Relaxed structures: Pm-3m PdCu3(111) on Fd-3m C(111)

1 cell of PdCu3(111) on 4 of C(111), with [01-1] along [10-1]; the film is strained by −2.9% and −2.9% in the plane and +2.0% along its normal. The learned potential PET-MAD placed the film on the substrate, for up to three pairs of terminations. DFT then relaxed up to 6 Å on each side of the interface, with the rest of the substrate held and the rest of the film rigid, and the same atoms of each slab alone.

The interface (56 C, 18 Cu, 4 H and 6 Pd atoms), relaxed in r2SCAN+rVV10:
84
Lattice="5.0329 0 0 -2.5165 4.3586 0 0 0 40.32" pbc="T T F"
H 1.26 0.726 6.837
H 3.776 0.726 6.837
H 0.002 2.905 6.837
H 2.518 2.905 6.837
C 1.259 0.726 7.937
C 3.775 0.726 7.937
C 0 2.905 7.937
C 2.517 2.905 7.937
C 0.001 1.452 8.421
C 2.517 1.452 8.421
C -1.258 3.631 8.421
C 1.259 3.631 8.421
C 0 1.452 9.963
C 2.517 1.452 9.963
C -1.258 3.632 9.963
C 1.258 3.632 9.963
C 0 0 10.476
C 2.517 0 10.476
C -1.258 2.179 10.476
C 1.259 2.179 10.476
C 0 0 12.014
C 2.517 0 12.014
C -1.258 2.179 12.014
C 1.258 2.179 12.014
C 1.258 0.726 12.527
C 3.775 0.726 12.527
C 0 2.906 12.527
C 2.517 2.906 12.527
C 1.258 0.726 14.068
C 3.775 0.726 14.068
C 0 2.906 14.068
C 2.517 2.906 14.068
C 0 1.453 14.582
C 2.517 1.453 14.582
C -1.258 3.632 14.582
C 1.258 3.632 14.582
C 0 1.453 16.123
C 2.517 1.453 16.123
C -1.258 3.632 16.123
C 1.258 3.632 16.123
C 0 0 16.637
C 2.517 0 16.637
C -1.258 2.179 16.637
C 1.258 2.179 16.637
C -1.258 2.179 18.181
C 1.26 2.18 18.182
C -2.514 4.358 18.184
C 0 4.357 18.183
C 1.261 0.729 18.686
C 3.776 0.727 18.688
C 0.001 2.905 18.685
C 2.518 2.905 18.683
C 1.263 0.732 20.259
C 3.777 0.725 20.289
C 0.004 2.905 20.257
C 2.515 2.905 20.256
C 0 1.454 20.729
C 2.521 1.454 20.727
C -1.257 3.634 20.71
C 1.258 3.633 20.73
Cu 2.505 1.461 22.747
Cu -0.005 1.465 22.751
Pd -1.273 3.642 22.764
Cu 1.246 3.632 22.752
Cu 1.241 0.736 24.934
Pd 3.758 0.737 24.902
Cu -0.018 2.916 24.938
Cu 2.5 2.917 24.934
Cu -1.252 2.177 27.07
Pd 1.265 2.175 27.075
Cu -2.511 4.355 27.066
Cu 0.005 4.355 27.07
Cu 0.01 1.445 29.216
Cu 2.528 1.446 29.217
Pd -1.246 3.627 29.229
Cu 1.27 3.625 29.218
Pd 3.784 0.72 31.345
Cu 1.268 0.725 31.355
Cu 0.016 2.896 31.354
Cu 2.52 2.896 31.353
Cu -1.248 2.191 33.466
Pd 1.269 2.173 33.515
Cu -2.491 4.344 33.467
Cu -0.005 4.343 33.466

The slab of Fd-3m C(111) alone (56 C and 4 H atoms), relaxed in r2SCAN+rVV10:
60
Lattice="5.0329 0 0 -2.5165 4.3586 0 0 0 28" pbc="T T F"
H 1.26 0.726 7.023
H 3.776 0.726 7.023
H 0.002 2.905 7.023
H 2.518 2.905 7.023
C 1.259 0.726 8.123
C 3.775 0.726 8.123
C 0 2.905 8.123
C 2.517 2.905 8.123
C 0.001 1.452 8.607
C 2.517 1.452 8.607
C -1.258 3.631 8.607
C 1.259 3.631 8.607
C 0 1.452 10.149
C 2.517 1.452 10.149
C -1.258 3.632 10.149
C 1.258 3.632 10.149
C 0 0 10.662
C 2.517 0 10.662
C -1.258 2.179 10.662
C 1.259 2.179 10.662
C 0 0 12.199
C 2.517 0 12.199
C -1.258 2.179 12.199
C 1.258 2.179 12.199
C 1.258 0.726 12.713
C 3.775 0.726 12.713
C 0 2.906 12.713
C 2.517 2.906 12.713
C 1.258 0.726 14.254
C 3.775 0.726 14.254
C 0 2.906 14.254
C 2.517 2.906 14.254
C 0 1.453 14.768
C 2.517 1.453 14.768
C -1.258 3.632 14.768
C 1.258 3.632 14.768
C 0 1.453 16.309
C 2.517 1.453 16.309
C -1.258 3.632 16.309
C 1.258 3.632 16.309
C 0 0 16.823
C 2.517 0 16.823
C -1.258 2.179 16.823
C 1.258 2.179 16.823
C 1.258 2.174 18.378
C 3.773 2.175 18.38
C 0 4.354 18.38
C 2.516 4.354 18.379
C 1.258 0.722 18.861
C 3.775 0.722 18.861
C 0 2.9 18.861
C 2.515 2.902 18.858
C 1.257 0.722 20.551
C 3.774 0.72 20.551
C -0.001 2.901 20.55
C 2.516 2.9 20.553
C -0.002 1.448 20.817
C 2.516 1.447 20.818
C -1.259 3.627 20.817
C 1.257 3.626 20.818

The strained slab of Pm-3m PdCu3(111) alone (18 Cu and 6 Pd atoms), relaxed in r2SCAN+rVV10:
24
Lattice="5.0329 0 0 -2.5165 4.3586 0 0 0 24" pbc="T T F"
Pd -1.284 3.643 6.596
Cu -0.009 1.474 6.654
Cu 2.474 1.474 6.651
Cu 1.232 3.624 6.653
Cu 1.238 0.728 8.766
Pd 3.753 0.735 8.784
Cu -0.024 2.916 8.769
Cu 2.501 2.917 8.766
Cu 2.507 0 10.921
Cu 5.025 0 10.919
Pd 1.251 2.179 10.91
Cu 3.767 2.181 10.921
Cu -0.006 1.45 13.062
Cu 2.513 1.45 13.063
Pd -1.262 3.631 13.075
Cu 1.254 3.629 13.063
Cu 1.252 0.73 15.2
Pd 3.768 0.725 15.191
Cu 0 2.9 15.2
Cu 2.504 2.9 15.199
Cu -1.264 2.195 17.312
Cu -2.506 4.348 17.313
Cu -0.021 4.347 17.311
Pd 1.253 2.178 17.36
